Relaxed surfaces of GeLi (R-3m)

Miller indices refer to the conventional cell with roughly a = 4.2 Å, c = 13.6 Å. A slab's termination, or an adsorbate's site, needn't be the most stable one. Unless it was free, the lattice is the bulk crystal's, which may come from another functional.

A (0001) slab (6 Ge and 6 Li atoms), relaxed in r2SCAN:
12
Lattice="4.0735 0 0 -2.0367 3.5277 0 0 0 27.4907" pbc="T T F"
Li 0 0 7.023
Ge 2.037 1.176 8.165
Ge 0 2.352 9.275
Li 0 0 10.406
Li 0 2.352 12.046
Ge 0 0 13.197
Ge 2.037 1.176 14.294
Li 0 2.352 15.445
Li 2.037 1.176 17.085
Ge 0 2.352 18.215
Ge 0 0 19.325
Li 2.037 1.176 20.468
